Relaxed surfaces of HgCd3Ge2S8 (P-4)

Miller indices refer to the conventional cell with roughly a = 5.8 Å, c = 10.0 Å. A slab's termination, or an adsorbate's site, needn't be the most stable one. Unless it was free, the lattice is the bulk crystal's, which may come from another functional.

A (101) slab (9 Cd, 6 Ge, 3 Hg and 24 S atoms), relaxed in r2SCAN+rVV10 with the first 14 atoms held:
42
Lattice="5.8229 0 0 0 11.5225 0 0 0 27.8631" pbc="T T F"
S 4.286 0.341 12.215
S 1.385 6.115 12.221
Cd 2.911 4.166 12.675
Cd 0 9.927 12.675
S 1.535 2.141 13.258
S 4.447 7.91 13.274
Ge 2.911 0.548 13.93
Ge 0 6.313 13.932
S 4.438 4.724 14.597
S 1.536 10.473 14.589
Hg 0 2.695 15.187
Cd 2.911 8.456 15.187
S 4.288 0.741 15.648
S 1.376 6.52 15.647
S 3.999 3.218 6.943
S 1.055 8.949 6.963
Cd 5.505 1.708 8.113
S 1.468 5.225 8.114
S 4.361 10.992 8.149
Cd 2.589 7.482 8.151
Ge 2.868 3.619 8.743
Ge 5.762 9.382 8.765
S 1.55 2.035 9.633
S 4.442 7.814 9.685
Hg 5.816 5.69 10.112
Cd 2.892 11.468 10.136
S 4.222 3.783 10.523
S 1.311 9.57 10.526
S 4.228 8.798 17.331
S 1.316 3.09 17.359
Cd 5.807 6.888 17.732
Cd 2.936 1.225 17.753
S 4.453 4.822 18.227
S 1.57 10.617 18.159
Ge 5.764 3.23 19.134
Ge 2.85 9.01 19.074
S 4.4 1.608 19.735
Cd 2.59 5.143 19.746
S 1.459 7.408 19.712
Hg 5.581 10.753 19.713
S 1.063 3.681 20.932
S 3.917 9.498 20.91

A (210) slab (24 Cd, 16 Ge, 8 Hg and 64 S atoms), relaxed in r2SCAN+rVV10 with the first 42 atoms held:
112
Lattice="13.0204 0 0 0 19.8859 0 0 0 24.7963" pbc="T T F"
S 3.363 3.533 10.481
S 3.363 13.476 10.481
S 9.73 6.41 10.553
S 9.73 16.353 10.553
Cd 11.718 0 11.096
Ge 5.208 2.488 11.096
Cd 11.718 4.971 11.096
Cd 11.718 9.943 11.096
Ge 5.208 12.431 11.096
Cd 11.718 14.914 11.096
S 0.687 6.41 11.639
S 0.687 16.353 11.639
S 7.053 3.533 11.712
S 7.053 13.476 11.712
S 0.612 1.453 11.846
S 7.26 8.49 11.786
S 0.612 11.396 11.846
S 7.26 18.433 11.786
Hg 2.604 0 12.398
Cd 2.604 4.971 12.398
Ge 9.114 7.455 12.398
Hg 2.604 9.943 12.398
Cd 2.604 14.914 12.398
Ge 9.114 17.398 12.398
S 4.596 1.453 12.951
S 10.969 8.49 13.01
S 4.596 11.396 12.951
S 10.969 18.433 13.01
S 11.175 3.533 13.085
S 11.175 13.476 13.085
S 4.522 6.41 13.157
S 4.522 16.353 13.157
Cd 6.51 0 13.7
Ge 0 2.488 13.7
Cd 6.51 4.971 13.7
Cd 6.51 9.943 13.7
Ge 0 12.431 13.7
Cd 6.51 14.914 13.7
S 8.499 6.41 14.243
S 8.499 16.353 14.243
S 1.845 3.533 14.316
S 1.845 13.476 14.316
Ge 6.924 16.677 6.598
S 2.059 1.566 6.836
S 2.752 12.554 6.991
S 7.986 18.511 7.166
S 8.742 3.558 7.715
S 8.755 13.711 7.698
S 6.614 7.72 7.8
Hg 0.541 0.19 7.86
Cd 0.875 13.847 7.902
S 1.587 6.233 7.995
S 1.885 16.133 7.97
Cd 4.094 14.394 8.161
Cd 3.508 0.817 8.611
S 5.816 16.141 8.57
Cd 3.145 10.85 8.768
Cd 3.706 5.554 8.883
Ge 9.994 12.543 8.9
Ge 10.225 2.699 8.96
S 12.446 8.774 9.048
S 12.21 3.416 9.086
S 12.422 18.399 9.096
S 5.97 6.383 9.244
S 5.668 11.449 9.183
S 5.804 1.345 9.306
Hg 7.354 9.435 9.351
S 12.081 13.025 9.36
Hg 7.597 19.101 9.448
Cd 7.882 4.839 9.672
Ge 1.083 7.536 9.675
Ge 1.317 17.335 9.742
Cd 7.691 14.963 9.769
S 2.981 8.768 10.146
S 9.61 1.07 10.224
S 9.429 10.938 10.168
S 3.067 18.624 10.196
S 8.799 0.995 14.628
S 2.142 8.681 14.6
S 8.618 11.013 14.573
S 2.227 18.711 14.65
Cd 10.537 5.02 15.027
Ge 3.891 7.392 15.054
Cd 10.346 14.782 15.125
Ge 4.125 17.479 15.122
Hg 10.631 9.158 15.348
S 6.148 3.083 15.437
Hg 10.874 19.378 15.446
S 12.425 11.288 15.49
S 12.56 1.506 15.613
S 12.259 16.326 15.553
S 5.807 8.456 15.7
S 6.019 13.359 15.711
S 5.783 18.717 15.748
Ge 8.004 12.642 15.837
Ge 8.235 2.6 15.897
Cd 1.502 15.497 15.913
Cd 2.063 0.907 16.028
S 12.412 6.198 16.226
Cd 1.701 10.76 16.185
Cd 1.114 4.451 16.635
S 3.323 6.19 16.827
S 3.621 16.175 16.801
Cd 4.333 3.904 16.894
Hg 4.667 10.132 16.937
S 11.614 17.663 16.997
S 9.473 3.768 17.098
S 9.487 13.501 17.081
S 10.243 8.568 17.63
S 2.456 2.611 17.806
S 3.149 11.509 17.961
Ge 11.305 6.734 18.198

A (001) slab (6 Cd, 4 Ge, 2 Hg and 16 S atoms), relaxed in r2SCAN+rVV10 with the first 16 atoms held:
28
Lattice="5.8229 0 0 0 5.8229 0 0 0 34.2659" pbc="T T F"
Cd 0 0 12.161
Cd 2.911 2.911 12.161
S 1.376 1.536 13.6
S 4.447 4.286 13.6
Ge 0 2.911 14.645
S 4.438 1.535 15.68
S 1.385 4.288 15.68
Hg 0 0 17.133
Cd 2.911 2.911 17.133
S 1.535 1.385 18.586
S 4.288 4.438 18.586
Ge 2.911 0 19.621
S 4.286 1.376 20.666
S 1.536 4.447 20.666
Cd 0 0 22.104
Cd 2.911 2.911 22.104
Hg 0 0 8.123
S 1.807 1.453 8.314
S 4.016 4.37 8.314
Ge 2.911 0 9.566
S 4.285 1.353 10.696
S 1.538 4.47 10.696
S 1.387 1.567 23.576
S 4.436 4.256 23.576
Ge 0 2.911 24.719
S 4.732 1.439 25.933
S 1.091 4.384 25.933
Cd 2.911 2.911 26.004

A (201) slab (12 Cd, 8 Ge, 4 Hg and 32 S atoms), relaxed in r2SCAN+rVV10 with the first 24 atoms held:
56
Lattice="5.8229 0 0 0 20.7209 0 0 0 27.388" pbc="T T F"
S 1.385 8.869 11.384
Ge 2.911 15.061 11.598
S 1.376 0.55 11.816
S 4.447 10.865 11.971
Cd 2.911 7.088 12.297
Hg 0 17.448 12.297
S 1.536 13.671 12.624
S 4.286 3.265 12.778
Ge 0 9.475 12.996
S 4.288 15.665 13.218
S 1.535 5.265 13.354
Cd 0 1.498 13.694
Cd 2.911 11.859 13.694
S 4.438 8.095 14.027
S 1.385 18.411 14.178
Ge 2.911 3.882 14.392
S 1.376 10.092 14.61
S 4.447 20.407 14.765
Hg 0 6.27 15.091
Cd 2.911 16.63 15.091
S 1.536 2.492 15.419
S 4.286 12.808 15.572
Ge 0 19.017 15.79
S 4.288 4.486 16.013
S 4.166 4.83 6.935
S 1.921 7.405 7.811
Cd 5.534 3.503 8.438
Ge 2.982 5.647 8.545
S 1.124 19.843 8.476
S 4.425 1.376 9.135
Hg 0.262 7.289 9.528
S 1.645 4.238 9.729
S 3.996 14.304 9.861
Cd 2.632 18.634 9.953
Ge 0.007 20.684 10.125
S 4.255 6.029 10.407
S 1.526 16.467 10.55
Cd 2.878 2.341 10.886
Cd 5.523 12.993 11.184
S 4.47 19.389 11.356
S 1.564 14.702 15.995
Cd 2.617 0.353 16.209
Cd 5.764 10.972 16.502
S 4.459 17.579 16.803
S 1.308 7.326 17.032
Ge 2.89 13.381 17.24
Hg 5.576 15.313 17.453
S 1.076 19.788 17.528
S 4.492 9.091 17.622
Cd 3.207 5.998 17.741
S 1.488 11.986 18.241
Ge 0.002 7.712 18.871
Cd 2.58 9.827 18.93
S 3.95 14.29 18.909
S 4.7 6.034 19.642
S 1.153 8.613 20.462

A (100) slab (6 Cd, 4 Ge, 2 Hg and 16 S atoms), relaxed in r2SCAN+rVV10 with the first 10 atoms held:
28
Lattice="5.8229 0 0 0 9.9429 0 0 0 25.8763" pbc="T T F"
Hg 0 0 11.478
Cd 0 4.971 11.478
Ge 2.911 7.455 11.478
S 1.536 6.41 12.854
S 4.288 8.49 12.863
S 1.385 1.453 13.013
S 4.447 3.533 13.015
Cd 2.911 0 14.39
Ge 0 2.488 14.39
Cd 2.911 4.971 14.39
S 4.651 3.805 7.018
S 1.113 1.119 7.056
Ge 5.803 2.487 8.289
Cd 2.61 0.5 8.849
Cd 3.196 4.512 8.812
S 4.499 1.567 9.928
S 1.29 3.466 9.884
S 4.277 6.414 10.074
S 1.551 8.487 10.062
S 4.495 1.404 15.779
S 1.378 3.525 15.796
S 1.581 8.369 15.9
S 4.174 6.442 16.039
Cd 0.28 5.371 17.072
Hg 5.584 9.288 17.137
Ge 2.845 7.462 17.573
S 3.9 8.937 18.785
S 1.659 6.217 18.881

A (101) slab (12 Cd, 8 Ge, 4 Hg and 32 S atoms), relaxed in r2SCAN+rVV10 with the first 20 atoms held:
56
Lattice="5.8229 0 0 0 11.5225 0 0 0 32.8878" pbc="T T F"
S 1.535 2.141 13.258
S 4.447 7.91 13.274
Ge 2.911 0.548 13.93
Ge 0 6.313 13.932
S 4.438 4.724 14.597
S 1.536 10.473 14.589
Hg 0 2.695 15.187
Cd 2.911 8.456 15.187
S 4.288 0.741 15.648
S 1.376 6.52 15.647
S 1.385 3.173 17.246
S 4.286 8.921 17.239
Cd 2.911 1.223 17.7
Cd 0 6.985 17.7
S 4.447 4.967 18.299
S 1.535 10.721 18.282
Ge 0 3.37 18.957
Ge 2.911 9.128 18.955
S 4.438 1.781 19.622
S 1.536 7.531 19.613
S 3.987 3.219 6.914
S 1.044 8.951 6.934
Cd 5.503 1.727 8.093
S 1.464 5.237 8.092
Cd 2.586 7.494 8.127
S 4.362 11.007 8.129
Ge 2.863 3.629 8.716
Ge 5.758 9.392 8.738
S 1.547 2.049 9.615
S 4.437 7.828 9.664
Hg 5.821 5.713 10.098
Cd 2.893 11.484 10.119
S 4.232 3.79 10.485
S 1.32 9.573 10.49
S 4.282 0.348 12.196
S 1.382 6.123 12.203
Cd 2.93 4.159 12.631
Cd 0.018 9.919 12.632
Cd 2.921 5.516 20.24
Hg 0.043 11.286 20.28
S 1.371 3.568 20.691
S 4.273 9.32 20.699
S 1.326 0.154 22.439
S 4.228 5.851 22.383
Cd 5.801 3.931 22.768
Cd 2.936 9.791 22.804
S 1.56 7.666 23.202
S 4.444 1.869 23.28
Ge 2.84 6.058 24.119
Ge 5.752 0.283 24.202
Cd 2.579 2.192 24.797
S 1.449 4.457 24.753
Hg 5.576 7.787 24.761
S 4.397 10.174 24.79
S 1.048 0.744 25.997
S 3.901 6.552 25.958
